Relaxed structures from a DFT study of an adlayer of atomic I on N-terminated ε-TaN(10-11)

They can include metastable forms and reference structures, such as a clean host or a free molecule. Learned potentials proposed many of the starting structures, and made any amorphous part.

A slab (I2N48Ta48), relaxed in rev-vdW-DF2 with the first 56 atoms held:
98
Lattice="10.7408 0 0 0 10.4199 0 0 0 25" pbc="T T F"
N 3.712 1.023 6
N 9.083 3.628 6
N 3.712 6.233 6
N 9.083 8.838 6
Ta 5.541 0 6.553
Ta 0.17 2.605 6.553
Ta 5.541 5.21 6.553
Ta 0.17 7.815 6.553
Ta 2.224 0 6.961
N 7.594 0.559 6.961
Ta 7.594 2.605 6.961
N 2.224 3.164 6.961
Ta 2.224 5.21 6.961
N 7.594 5.769 6.961
Ta 7.594 7.815 6.961
N 2.224 8.374 6.961
Ta 9.648 0 7.369
Ta 4.277 2.605 7.369
Ta 9.648 5.21 7.369
Ta 4.277 7.815 7.369
N 0.735 1.023 7.922
N 6.106 3.628 7.922
N 0.735 6.233 7.922
N 6.106 8.838 7.922
N 5.292 1.023 8.447
N 10.662 3.628 8.447
N 5.292 6.233 8.447
N 10.662 8.838 8.447
Ta 7.12 0 9
Ta 1.75 2.605 9
Ta 7.12 5.21 9
Ta 1.75 7.815 9
Ta 3.803 0 9.408
N 9.174 0.559 9.408
Ta 9.174 2.605 9.408
N 3.803 3.164 9.408
Ta 3.803 5.21 9.408
N 9.174 5.769 9.408
Ta 9.174 7.815 9.408
N 3.803 8.374 9.408
Ta 0.486 0 9.816
Ta 5.857 2.605 9.816
Ta 0.486 5.21 9.816
Ta 5.857 7.815 9.816
N 2.315 1.023 10.369
N 7.685 3.628 10.369
N 2.315 6.233 10.369
N 7.685 8.838 10.369
N 6.872 1.023 10.894
N 1.501 3.628 10.894
N 6.872 6.233 10.894
N 1.501 8.838 10.894
Ta 8.7 0 11.447
Ta 3.33 2.605 11.447
Ta 8.7 5.21 11.447
Ta 3.33 7.815 11.447
N 0.007 0.55 11.847
Ta 0.016 2.595 11.847
Ta 5.387 5.205 11.848
N 0.007 5.76 11.847
Ta 0.016 7.804 11.847
Ta 5.387 10.415 11.848
N 5.387 3.162 11.863
N 5.388 8.372 11.863
Ta 7.439 2.602 12.276
Ta 2.063 5.209 12.266
Ta 7.439 7.812 12.276
Ta 2.063 10.419 12.266
N 3.899 1.024 12.794
N 9.27 3.635 12.782
N 3.899 6.233 12.794
N 9.27 8.845 12.782
N 3.048 3.604 13.328
N 3.048 8.814 13.328
N 8.432 0.983 13.37
N 8.432 6.193 13.37
Ta 4.98 2.633 13.941
Ta 10.361 5.189 13.9
Ta 4.98 7.843 13.941
Ta 10.361 10.399 13.9
Ta 6.84 0.002 14.308
N 1.633 0.581 14.323
Ta 1.509 2.589 14.251
N 6.992 3.218 14.301
Ta 6.84 5.212 14.308
N 1.633 5.791 14.323
Ta 1.509 7.799 14.251
N 6.992 8.428 14.302
Ta 3.724 0.036 14.595
Ta 9.101 2.607 14.628
Ta 3.724 5.245 14.595
Ta 9.101 7.817 14.628
N 0.023 3.559 15.145
N 0.023 8.769 15.145
N 5.32 1.007 15.173
N 5.32 6.217 15.173
I 8.439 0.88 16.779
I 8.438 6.089 16.78

A slab (I2N48Ta48), relaxed in rev-vdW-DF2 with the first 56 atoms held:
98
Lattice="10.7408 0 0 0 10.4199 0 0 0 25" pbc="T T F"
N 3.712 1.023 6
N 9.083 3.628 6
N 3.712 6.233 6
N 9.083 8.838 6
Ta 5.541 0 6.553
Ta 0.17 2.605 6.553
Ta 5.541 5.21 6.553
Ta 0.17 7.815 6.553
Ta 2.224 0 6.961
N 7.594 0.559 6.961
Ta 7.594 2.605 6.961
N 2.224 3.164 6.961
Ta 2.224 5.21 6.961
N 7.594 5.769 6.961
Ta 7.594 7.815 6.961
N 2.224 8.374 6.961
Ta 9.648 0 7.369
Ta 4.277 2.605 7.369
Ta 9.648 5.21 7.369
Ta 4.277 7.815 7.369
N 0.735 1.023 7.922
N 6.106 3.628 7.922
N 0.735 6.233 7.922
N 6.106 8.838 7.922
N 5.292 1.023 8.447
N 10.662 3.628 8.447
N 5.292 6.233 8.447
N 10.662 8.838 8.447
Ta 7.12 0 9
Ta 1.75 2.605 9
Ta 7.12 5.21 9
Ta 1.75 7.815 9
Ta 3.803 0 9.408
N 9.174 0.559 9.408
Ta 9.174 2.605 9.408
N 3.803 3.164 9.408
Ta 3.803 5.21 9.408
N 9.174 5.769 9.408
Ta 9.174 7.815 9.408
N 3.803 8.374 9.408
Ta 0.486 0 9.816
Ta 5.857 2.605 9.816
Ta 0.486 5.21 9.816
Ta 5.857 7.815 9.816
N 2.315 1.023 10.369
N 7.685 3.628 10.369
N 2.315 6.233 10.369
N 7.685 8.838 10.369
N 6.872 1.023 10.894
N 1.501 3.628 10.894
N 6.872 6.233 10.894
N 1.501 8.838 10.894
Ta 8.7 0 11.447
Ta 3.33 2.605 11.447
Ta 8.7 5.21 11.447
Ta 3.33 7.815 11.447
Ta 0.022 2.592 11.849
N 5.376 3.161 11.847
N 0.015 5.767 11.85
Ta 0.011 7.812 11.847
Ta 5.39 10.405 11.842
N 0.011 0.552 11.856
Ta 5.383 5.208 11.856
N 5.391 8.364 11.86
Ta 7.43 2.605 12.27
Ta 2.067 5.21 12.276
Ta 7.443 7.809 12.269
Ta 2.066 10.418 12.265
N 3.908 1.016 12.788
N 9.273 3.62 12.787
N 3.891 6.245 12.793
N 9.266 8.851 12.788
N 8.411 0.997 13.327
N 3.043 8.817 13.316
N 3.062 3.58 13.378
N 8.438 6.192 13.373
Ta 10.343 0.006 13.932
Ta 4.996 2.599 13.906
Ta 10.364 5.197 13.901
Ta 4.973 7.823 13.932
N 1.64 0.575 14.325
Ta 1.485 2.578 14.315
N 7.011 3.194 14.33
Ta 6.853 5.202 14.297
N 1.611 5.825 14.292
Ta 1.496 7.824 14.254
N 6.98 8.416 14.285
Ta 6.869 10.412 14.262
Ta 3.737 0.004 14.586
Ta 9.105 2.613 14.586
Ta 3.717 5.227 14.643
Ta 9.075 7.847 14.644
N 5.372 0.973 15.151
N 10.698 3.598 15.159
N 5.335 6.194 15.164
N 0.005 8.78 15.154
I 2.972 3.514 16.798
I 8.423 6.139 16.798

A slab (I3N48Ta48), relaxed in rev-vdW-DF2 with the first 56 atoms held:
99
Lattice="10.7408 0 0 0 10.4199 0 0 0 25" pbc="T T F"
N 3.712 1.023 6
N 9.083 3.628 6
N 3.712 6.233 6
N 9.083 8.838 6
Ta 5.541 0 6.553
Ta 0.17 2.605 6.553
Ta 5.541 5.21 6.553
Ta 0.17 7.815 6.553
Ta 2.224 0 6.961
N 7.594 0.559 6.961
Ta 7.594 2.605 6.961
N 2.224 3.164 6.961
Ta 2.224 5.21 6.961
N 7.594 5.769 6.961
Ta 7.594 7.815 6.961
N 2.224 8.374 6.961
Ta 9.648 0 7.369
Ta 4.277 2.605 7.369
Ta 9.648 5.21 7.369
Ta 4.277 7.815 7.369
N 0.735 1.023 7.922
N 6.106 3.628 7.922
N 0.735 6.233 7.922
N 6.106 8.838 7.922
N 5.292 1.023 8.447
N 10.662 3.628 8.447
N 5.292 6.233 8.447
N 10.662 8.838 8.447
Ta 7.12 0 9
Ta 1.75 2.605 9
Ta 7.12 5.21 9
Ta 1.75 7.815 9
Ta 3.803 0 9.408
N 9.174 0.559 9.408
Ta 9.174 2.605 9.408
N 3.803 3.164 9.408
Ta 3.803 5.21 9.408
N 9.174 5.769 9.408
Ta 9.174 7.815 9.408
N 3.803 8.374 9.408
Ta 0.486 0 9.816
Ta 5.857 2.605 9.816
Ta 0.486 5.21 9.816
Ta 5.857 7.815 9.816
N 2.315 1.023 10.369
N 7.685 3.628 10.369
N 2.315 6.233 10.369
N 7.685 8.838 10.369
N 6.872 1.023 10.894
N 1.501 3.628 10.894
N 6.872 6.233 10.894
N 1.501 8.838 10.894
Ta 8.7 0 11.447
Ta 3.33 2.605 11.447
Ta 8.7 5.21 11.447
Ta 3.33 7.815 11.447
Ta 0.019 2.595 11.844
N 5.377 3.158 11.847
Ta 5.386 5.203 11.85
Ta 5.385 10.412 11.841
N 0.019 0.553 11.861
N 0.014 5.768 11.851
Ta 0.011 7.816 11.85
N 5.386 8.367 11.85
Ta 7.431 2.605 12.268
Ta 2.064 5.208 12.275
Ta 7.438 7.813 12.272
Ta 2.07 10.414 12.272
N 3.901 1.028 12.78
N 9.273 3.621 12.788
N 3.895 6.238 12.781
N 9.262 8.85 12.791
N 8.417 0.999 13.318
N 3.06 3.583 13.367
N 8.438 6.189 13.37
N 3.066 8.799 13.364
Ta 10.342 0.006 13.935
Ta 4.988 2.58 13.905
Ta 10.364 5.198 13.907
Ta 4.991 7.785 13.9
N 1.617 0.597 14.297
Ta 1.484 2.588 14.307
N 7.006 3.18 14.33
Ta 6.87 5.186 14.296
N 1.618 5.819 14.301
Ta 1.48 7.815 14.291
N 6.98 8.416 14.29
Ta 6.878 10.411 14.25
Ta 3.719 0.009 14.633
Ta 9.103 2.614 14.587
Ta 3.724 5.213 14.627
Ta 9.081 7.836 14.645
N 5.387 0.953 15.148
N 10.698 3.595 15.164
N 5.342 6.18 15.157
N 10.704 8.796 15.166
I 3.042 3.465 16.774
I 8.352 6.139 16.804
I 3.069 8.711 16.787

A slab (I4N48Ta48), relaxed in rev-vdW-DF2 with the first 56 atoms held:
100
Lattice="10.7408 0 0 0 10.4199 0 0 0 25" pbc="T T F"
N 3.712 1.023 6
N 9.083 3.628 6
N 3.712 6.233 6
N 9.083 8.838 6
Ta 5.541 0 6.553
Ta 0.17 2.605 6.553
Ta 5.541 5.21 6.553
Ta 0.17 7.815 6.553
Ta 2.224 0 6.961
N 7.594 0.559 6.961
Ta 7.594 2.605 6.961
N 2.224 3.164 6.961
Ta 2.224 5.21 6.961
N 7.594 5.769 6.961
Ta 7.594 7.815 6.961
N 2.224 8.374 6.961
Ta 9.648 0 7.369
Ta 4.277 2.605 7.369
Ta 9.648 5.21 7.369
Ta 4.277 7.815 7.369
N 0.735 1.023 7.922
N 6.106 3.628 7.922
N 0.735 6.233 7.922
N 6.106 8.838 7.922
N 5.292 1.023 8.447
N 10.662 3.628 8.447
N 5.292 6.233 8.447
N 10.662 8.838 8.447
Ta 7.12 0 9
Ta 1.75 2.605 9
Ta 7.12 5.21 9
Ta 1.75 7.815 9
Ta 3.803 0 9.408
N 9.174 0.559 9.408
Ta 9.174 2.605 9.408
N 3.803 3.164 9.408
Ta 3.803 5.21 9.408
N 9.174 5.769 9.408
Ta 9.174 7.815 9.408
N 3.803 8.374 9.408
Ta 0.486 0 9.816
Ta 5.857 2.605 9.816
Ta 0.486 5.21 9.816
Ta 5.857 7.815 9.816
N 2.315 1.023 10.369
N 7.685 3.628 10.369
N 2.315 6.233 10.369
N 7.685 8.838 10.369
N 6.872 1.023 10.894
N 1.501 3.628 10.894
N 6.872 6.233 10.894
N 1.501 8.838 10.894
Ta 8.7 0 11.447
Ta 3.33 2.605 11.447
Ta 8.7 5.21 11.447
Ta 3.33 7.815 11.447
Ta 0.015 2.6 11.844
Ta 5.385 5.206 11.844
Ta 0.014 7.81 11.844
Ta 5.385 10.415 11.844
N 0.015 0.554 11.851
N 5.385 3.159 11.851
N 0.015 5.763 11.851
N 5.385 8.369 11.851
Ta 7.435 2.603 12.273
Ta 2.064 5.208 12.274
Ta 7.435 7.813 12.274
Ta 2.065 10.417 12.273
N 3.897 1.027 12.781
N 9.268 3.632 12.781
N 3.897 6.237 12.781
N 9.267 8.842 12.781
N 8.436 0.981 13.361
N 3.065 3.586 13.361
N 8.435 6.191 13.361
N 3.065 8.796 13.362
Ta 4.988 2.571 13.903
Ta 10.359 5.177 13.903
Ta 4.988 7.781 13.903
Ta 10.359 10.387 13.903
N 1.613 0.595 14.3
Ta 1.5 2.588 14.291
N 6.984 3.201 14.3
Ta 6.869 5.193 14.29
N 1.613 5.805 14.3
Ta 1.499 7.797 14.29
N 6.983 8.411 14.3
Ta 6.869 10.403 14.29
Ta 3.717 0.01 14.632
Ta 9.088 2.614 14.633
Ta 3.718 5.219 14.633
Ta 9.088 7.824 14.633
N 5.342 0.968 15.16
N 10.712 3.571 15.161
N 5.341 6.177 15.161
N 10.712 8.782 15.16
I 8.4 0.89 16.786
I 3.033 3.493 16.785
I 8.403 6.1 16.785
I 3.033 8.706 16.786

A slab (I5N48Ta48), relaxed in rev-vdW-DF2 with the first 56 atoms held:
101
Lattice="10.7408 0 0 0 10.4199 0 0 0 25" pbc="T T F"
N 3.712 1.023 6
N 9.083 3.628 6
N 3.712 6.233 6
N 9.083 8.838 6
Ta 5.541 0 6.553
Ta 0.17 2.605 6.553
Ta 5.541 5.21 6.553
Ta 0.17 7.815 6.553
Ta 2.224 0 6.961
N 7.594 0.559 6.961
Ta 7.594 2.605 6.961
N 2.224 3.164 6.961
Ta 2.224 5.21 6.961
N 7.594 5.769 6.961
Ta 7.594 7.815 6.961
N 2.224 8.374 6.961
Ta 9.648 0 7.369
Ta 4.277 2.605 7.369
Ta 9.648 5.21 7.369
Ta 4.277 7.815 7.369
N 0.735 1.023 7.922
N 6.106 3.628 7.922
N 0.735 6.233 7.922
N 6.106 8.838 7.922
N 5.292 1.023 8.447
N 10.662 3.628 8.447
N 5.292 6.233 8.447
N 10.662 8.838 8.447
Ta 7.12 0 9
Ta 1.75 2.605 9
Ta 7.12 5.21 9
Ta 1.75 7.815 9
Ta 3.803 0 9.408
N 9.174 0.559 9.408
Ta 9.174 2.605 9.408
N 3.803 3.164 9.408
Ta 3.803 5.21 9.408
N 9.174 5.769 9.408
Ta 9.174 7.815 9.408
N 3.803 8.374 9.408
Ta 0.486 0 9.816
Ta 5.857 2.605 9.816
Ta 0.486 5.21 9.816
Ta 5.857 7.815 9.816
N 2.315 1.023 10.369
N 7.685 3.628 10.369
N 2.315 6.233 10.369
N 7.685 8.838 10.369
N 6.872 1.023 10.894
N 1.501 3.628 10.894
N 6.872 6.233 10.894
N 1.501 8.838 10.894
Ta 8.7 0 11.447
Ta 3.33 2.605 11.447
Ta 8.7 5.21 11.447
Ta 3.33 7.815 11.447
N 0.014 0.555 11.847
Ta 0.02 2.602 11.848
N 5.382 3.153 11.848
Ta 5.383 5.199 11.836
N 0.017 5.762 11.846
Ta 0.016 7.809 11.848
Ta 5.378 10.414 11.849
N 5.383 8.373 11.863
Ta 2.077 10.414 12.25
Ta 7.438 2.598 12.267
Ta 2.073 5.208 12.272
Ta 7.431 7.813 12.275
N 3.889 1.019 12.793
N 9.272 3.626 12.785
N 3.909 6.233 12.792
N 9.263 8.842 12.781
N 8.418 0.976 13.363
N 3.036 3.592 13.371
N 8.45 6.195 13.361
N 3.065 8.812 13.418
Ta 4.967 2.57 13.908
Ta 10.37 5.16 13.9
Ta 4.987 7.75 13.928
Ta 10.338 10.377 13.886
N 1.567 0.562 14.18
Ta 1.487 7.796 14.249
Ta 6.842 0.001 14.289
N 6.986 3.167 14.289
Ta 6.889 5.156 14.253
N 1.606 5.814 14.262
N 6.972 8.418 14.3
Ta 1.531 2.565 14.363
Ta 9.084 2.621 14.642
Ta 9.076 7.822 14.646
Ta 3.571 0.124 14.741
Ta 3.713 5.184 14.701
N 5.332 1 15.142
N 5.398 6.096 15.107
N 10.711 3.574 15.171
N 10.73 8.76 15.15
I 4.016 8.507 16.618
I 8.478 0.842 16.761
I 8.444 6.142 16.805
I 2.195 1.245 17.033
I 2.923 4.773 17.251

A slab (I5N48Ta48), relaxed in rev-vdW-DF2 with the first 56 atoms held:
101
Lattice="10.7408 0 0 0 10.4199 0 0 0 25" pbc="T T F"
N 3.712 1.023 6
N 9.083 3.628 6
N 3.712 6.233 6
N 9.083 8.838 6
Ta 5.541 0 6.553
Ta 0.17 2.605 6.553
Ta 5.541 5.21 6.553
Ta 0.17 7.815 6.553
Ta 2.224 0 6.961
N 7.594 0.559 6.961
Ta 7.594 2.605 6.961
N 2.224 3.164 6.961
Ta 2.224 5.21 6.961
N 7.594 5.769 6.961
Ta 7.594 7.815 6.961
N 2.224 8.374 6.961
Ta 9.648 0 7.369
Ta 4.277 2.605 7.369
Ta 9.648 5.21 7.369
Ta 4.277 7.815 7.369
N 0.735 1.023 7.922
N 6.106 3.628 7.922
N 0.735 6.233 7.922
N 6.106 8.838 7.922
N 5.292 1.023 8.447
N 10.662 3.628 8.447
N 5.292 6.233 8.447
N 10.662 8.838 8.447
Ta 7.12 0 9
Ta 1.75 2.605 9
Ta 7.12 5.21 9
Ta 1.75 7.815 9
Ta 3.803 0 9.408
N 9.174 0.559 9.408
Ta 9.174 2.605 9.408
N 3.803 3.164 9.408
Ta 3.803 5.21 9.408
N 9.174 5.769 9.408
Ta 9.174 7.815 9.408
N 3.803 8.374 9.408
Ta 0.486 0 9.816
Ta 5.857 2.605 9.816
Ta 0.486 5.21 9.816
Ta 5.857 7.815 9.816
N 2.315 1.023 10.369
N 7.685 3.628 10.369
N 2.315 6.233 10.369
N 7.685 8.838 10.369
N 6.872 1.023 10.894
N 1.501 3.628 10.894
N 6.872 6.233 10.894
N 1.501 8.838 10.894
Ta 8.7 0 11.447
Ta 3.33 2.605 11.447
Ta 8.7 5.21 11.447
Ta 3.33 7.815 11.447
N 0.013 0.564 11.84
Ta 0.006 2.608 11.845
N 5.382 3.158 11.841
Ta 5.39 5.205 11.845
Ta 0.02 7.798 11.841
N 5.386 8.364 11.847
Ta 5.387 10.409 11.845
N 0.005 5.756 11.867
Ta 7.443 2.597 12.242
Ta 2.066 0.002 12.267
Ta 2.058 5.201 12.276
Ta 7.439 7.809 12.283
N 3.898 1.022 12.775
N 9.268 3.63 12.814
N 3.902 6.23 12.783
N 9.281 8.835 12.77
N 8.43 0.997 13.38
N 3.054 3.584 13.365
N 8.413 6.196 13.429
N 3.069 8.795 13.359
Ta 4.969 2.55 13.884
Ta 4.997 7.762 13.899
Ta 10.355 10.398 13.876
Ta 10.332 5.153 13.958
N 6.938 3.14 14.17
N 1.617 0.61 14.285
Ta 1.478 2.594 14.284
Ta 6.885 5.148 14.349
N 1.616 5.773 14.286
Ta 1.531 7.783 14.282
N 7.005 8.401 14.328
Ta 6.876 10.4 14.282
Ta 3.715 0.007 14.64
Ta 3.707 5.237 14.647
Ta 9.08 7.895 14.645
Ta 8.941 2.661 14.728
N 0.051 8.834 15.06
N 5.348 0.956 15.158
N 10.68 3.506 15.158
N 5.344 6.181 15.169
I 8.702 0.438 16.655
I 3.071 3.493 16.778
I 10.006 6.313 16.763
I 3.02 8.753 16.803
I 7.378 3.905 17.02

A slab (I6N48Ta48), relaxed in rev-vdW-DF2 with the first 56 atoms held:
102
Lattice="10.7408 0 0 0 10.4199 0 0 0 25" pbc="T T F"
N 3.712 1.023 6
N 9.083 3.628 6
N 3.712 6.233 6
N 9.083 8.838 6
Ta 5.541 0 6.553
Ta 0.17 2.605 6.553
Ta 5.541 5.21 6.553
Ta 0.17 7.815 6.553
Ta 2.224 0 6.961
N 7.594 0.559 6.961
Ta 7.594 2.605 6.961
N 2.224 3.164 6.961
Ta 2.224 5.21 6.961
N 7.594 5.769 6.961
Ta 7.594 7.815 6.961
N 2.224 8.374 6.961
Ta 9.648 0 7.369
Ta 4.277 2.605 7.369
Ta 9.648 5.21 7.369
Ta 4.277 7.815 7.369
N 0.735 1.023 7.922
N 6.106 3.628 7.922
N 0.735 6.233 7.922
N 6.106 8.838 7.922
N 5.292 1.023 8.447
N 10.662 3.628 8.447
N 5.292 6.233 8.447
N 10.662 8.838 8.447
Ta 7.12 0 9
Ta 1.75 2.605 9
Ta 7.12 5.21 9
Ta 1.75 7.815 9
Ta 3.803 0 9.408
N 9.174 0.559 9.408
Ta 9.174 2.605 9.408
N 3.803 3.164 9.408
Ta 3.803 5.21 9.408
N 9.174 5.769 9.408
Ta 9.174 7.815 9.408
N 3.803 8.374 9.408
Ta 0.486 0 9.816
Ta 5.857 2.605 9.816
Ta 0.486 5.21 9.816
Ta 5.857 7.815 9.816
N 2.315 1.023 10.369
N 7.685 3.628 10.369
N 2.315 6.233 10.369
N 7.685 8.838 10.369
N 6.872 1.023 10.894
N 1.501 3.628 10.894
N 6.872 6.233 10.894
N 1.501 8.838 10.894
Ta 8.7 0 11.447
Ta 3.33 2.605 11.447
Ta 8.7 5.21 11.447
Ta 3.33 7.815 11.447
Ta 0.007 2.6 11.845
N 5.386 3.158 11.84
Ta 5.393 5.203 11.846
Ta 0.007 7.81 11.845
N 5.386 8.368 11.84
Ta 5.393 10.413 11.846
N 0.009 0.562 11.851
N 0.009 5.772 11.851
Ta 7.451 2.597 12.254
Ta 2.069 5.202 12.263
Ta 7.451 7.807 12.254
Ta 2.069 10.411 12.263
N 3.903 1.019 12.773
N 9.27 3.63 12.797
N 3.903 6.229 12.773
N 9.27 8.84 12.797
N 8.416 0.997 13.448
N 3.052 3.572 13.368
N 8.417 6.206 13.448
N 3.051 8.782 13.368
Ta 4.982 2.545 13.884
Ta 10.343 5.192 13.922
Ta 4.982 7.754 13.884
Ta 10.343 10.402 13.922
N 1.638 0.585 14.248
N 6.948 3.162 14.174
N 1.639 5.794 14.247
N 6.948 8.371 14.174
Ta 1.478 2.587 14.298
Ta 6.877 5.159 14.342
Ta 1.478 7.796 14.298
Ta 6.877 10.369 14.342
Ta 3.701 0.013 14.641
Ta 3.701 5.222 14.641
Ta 8.963 2.718 14.75
Ta 8.963 7.928 14.75
N 10.725 3.607 15.082
N 10.725 8.817 15.082
N 5.33 0.965 15.166
N 5.33 6.175 15.166
I 10.178 1.035 16.708
I 10.182 6.247 16.707
I 3.056 3.529 16.788
I 3.056 8.74 16.788
I 7.491 3.809 17.029
I 7.489 9.016 17.029

A slab (I6N48Ta48), relaxed in rev-vdW-DF2 with the first 56 atoms held:
102
Lattice="10.7408 0 0 0 10.4199 0 0 0 25" pbc="T T F"
N 3.712 1.023 6
N 9.083 3.628 6
N 3.712 6.233 6
N 9.083 8.838 6
Ta 5.541 0 6.553
Ta 0.17 2.605 6.553
Ta 5.541 5.21 6.553
Ta 0.17 7.815 6.553
Ta 2.224 0 6.961
N 7.594 0.559 6.961
Ta 7.594 2.605 6.961
N 2.224 3.164 6.961
Ta 2.224 5.21 6.961
N 7.594 5.769 6.961
Ta 7.594 7.815 6.961
N 2.224 8.374 6.961
Ta 9.648 0 7.369
Ta 4.277 2.605 7.369
Ta 9.648 5.21 7.369
Ta 4.277 7.815 7.369
N 0.735 1.023 7.922
N 6.106 3.628 7.922
N 0.735 6.233 7.922
N 6.106 8.838 7.922
N 5.292 1.023 8.447
N 10.662 3.628 8.447
N 5.292 6.233 8.447
N 10.662 8.838 8.447
Ta 7.12 0 9
Ta 1.75 2.605 9
Ta 7.12 5.21 9
Ta 1.75 7.815 9
Ta 3.803 0 9.408
N 9.174 0.559 9.408
Ta 9.174 2.605 9.408
N 3.803 3.164 9.408
Ta 3.803 5.21 9.408
N 9.174 5.769 9.408
Ta 9.174 7.815 9.408
N 3.803 8.374 9.408
Ta 0.486 0 9.816
Ta 5.857 2.605 9.816
Ta 0.486 5.21 9.816
Ta 5.857 7.815 9.816
N 2.315 1.023 10.369
N 7.685 3.628 10.369
N 2.315 6.233 10.369
N 7.685 8.838 10.369
N 6.872 1.023 10.894
N 1.501 3.628 10.894
N 6.872 6.233 10.894
N 1.501 8.838 10.894
Ta 8.7 0 11.447
Ta 3.33 2.605 11.447
Ta 8.7 5.21 11.447
Ta 3.33 7.815 11.447
N 5.385 3.159 11.839
Ta 5.387 5.205 11.838
N 0.015 5.756 11.843
Ta 0.016 7.804 11.838
N 0.014 0.558 11.858
Ta 0.014 2.603 11.854
N 5.386 8.374 11.858
Ta 5.379 10.416 11.853
Ta 7.455 2.597 12.24
Ta 2.079 5.204 12.264
Ta 7.44 7.813 12.275
Ta 2.074 10.417 12.257
N 3.883 1.022 12.794
N 9.264 3.622 12.798
N 3.911 6.233 12.795
N 9.273 8.835 12.79
N 8.423 0.992 13.4
N 3.028 3.587 13.373
N 8.425 6.197 13.37
N 3.08 8.817 13.421
Ta 4.962 2.574 13.886
Ta 10.359 5.163 13.905
Ta 5 7.752 13.93
Ta 10.34 10.351 13.906
N 1.559 0.575 14.201
N 6.949 3.146 14.165
Ta 1.504 7.76 14.213
Ta 6.835 0.002 14.269
Ta 6.898 5.147 14.312
N 1.607 5.781 14.25
N 6.977 8.425 14.274
Ta 1.489 2.587 14.353
Ta 3.575 0.122 14.745
Ta 8.944 2.706 14.739
Ta 3.709 5.186 14.707
Ta 9.081 7.776 14.705
N 5.35 1.002 15.125
N 5.391 6.104 15.12
N 0.043 8.691 15.097
N 10.691 3.591 15.159
I 9.13 0.567 16.551
I 4.154 8.555 16.633
I 2.301 1.276 17.045
I 7.577 3.802 17.039
I 2.935 4.816 17.258
I 8.38 7.276 17.255

A slab (I6N48Ta48), relaxed in rev-vdW-DF2 with the first 56 atoms held:
102
Lattice="10.7408 0 0 0 10.4199 0 0 0 25" pbc="T T F"
N 3.712 1.023 6
N 9.083 3.628 6
N 3.712 6.233 6
N 9.083 8.838 6
Ta 5.541 0 6.553
Ta 0.17 2.605 6.553
Ta 5.541 5.21 6.553
Ta 0.17 7.815 6.553
Ta 2.224 0 6.961
N 7.594 0.559 6.961
Ta 7.594 2.605 6.961
N 2.224 3.164 6.961
Ta 2.224 5.21 6.961
N 7.594 5.769 6.961
Ta 7.594 7.815 6.961
N 2.224 8.374 6.961
Ta 9.648 0 7.369
Ta 4.277 2.605 7.369
Ta 9.648 5.21 7.369
Ta 4.277 7.815 7.369
N 0.735 1.023 7.922
N 6.106 3.628 7.922
N 0.735 6.233 7.922
N 6.106 8.838 7.922
N 5.292 1.023 8.447
N 10.662 3.628 8.447
N 5.292 6.233 8.447
N 10.662 8.838 8.447
Ta 7.12 0 9
Ta 1.75 2.605 9
Ta 7.12 5.21 9
Ta 1.75 7.815 9
Ta 3.803 0 9.408
N 9.174 0.559 9.408
Ta 9.174 2.605 9.408
N 3.803 3.164 9.408
Ta 3.803 5.21 9.408
N 9.174 5.769 9.408
Ta 9.174 7.815 9.408
N 3.803 8.374 9.408
Ta 0.486 0 9.816
Ta 5.857 2.605 9.816
Ta 0.486 5.21 9.816
Ta 5.857 7.815 9.816
N 2.315 1.023 10.369
N 7.685 3.628 10.369
N 2.315 6.233 10.369
N 7.685 8.838 10.369
N 6.872 1.023 10.894
N 1.501 3.628 10.894
N 6.872 6.233 10.894
N 1.501 8.838 10.894
Ta 8.7 0 11.447
Ta 3.33 2.605 11.447
Ta 8.7 5.21 11.447
Ta 3.33 7.815 11.447
N 0.015 0.566 11.839
N 5.382 3.156 11.836
Ta 5.388 5.202 11.838
Ta 0.022 7.796 11.844
Ta 5.379 10.41 11.849
Ta 0.012 2.611 11.852
N 0.008 5.752 11.863
N 5.385 8.368 11.861
Ta 2.083 0.002 12.244
Ta 7.451 2.594 12.236
Ta 2.067 5.2 12.277
Ta 7.437 7.809 12.281
N 3.888 1.018 12.787
N 9.269 3.624 12.821
N 3.91 6.23 12.794
N 9.278 8.839 12.766
N 8.413 0.989 13.382
N 3.032 3.588 13.375
N 8.434 6.202 13.423
N 3.076 8.815 13.412
Ta 4.957 2.561 13.886
Ta 4.998 7.742 13.926
Ta 10.341 10.394 13.864
Ta 10.344 5.146 13.956
N 1.575 0.585 14.17
N 6.945 3.12 14.153
Ta 1.519 7.779 14.225
Ta 6.833 0.004 14.282
Ta 1.493 2.58 14.342
Ta 6.894 5.121 14.299
N 1.606 5.782 14.262
N 7.001 8.415 14.321
Ta 3.566 0.12 14.744
Ta 8.947 2.646 14.74
Ta 3.709 5.189 14.711
Ta 9.068 7.894 14.65
N 0.082 8.808 15.044
N 5.334 1.002 15.134
N 5.403 6.094 15.119
N 10.672 3.514 15.172
I 8.748 0.324 16.602
I 4.096 8.53 16.625
I 9.86 6.315 16.773
I 2.213 1.222 17.045
I 7.415 3.727 17.043
I 2.995 4.743 17.267
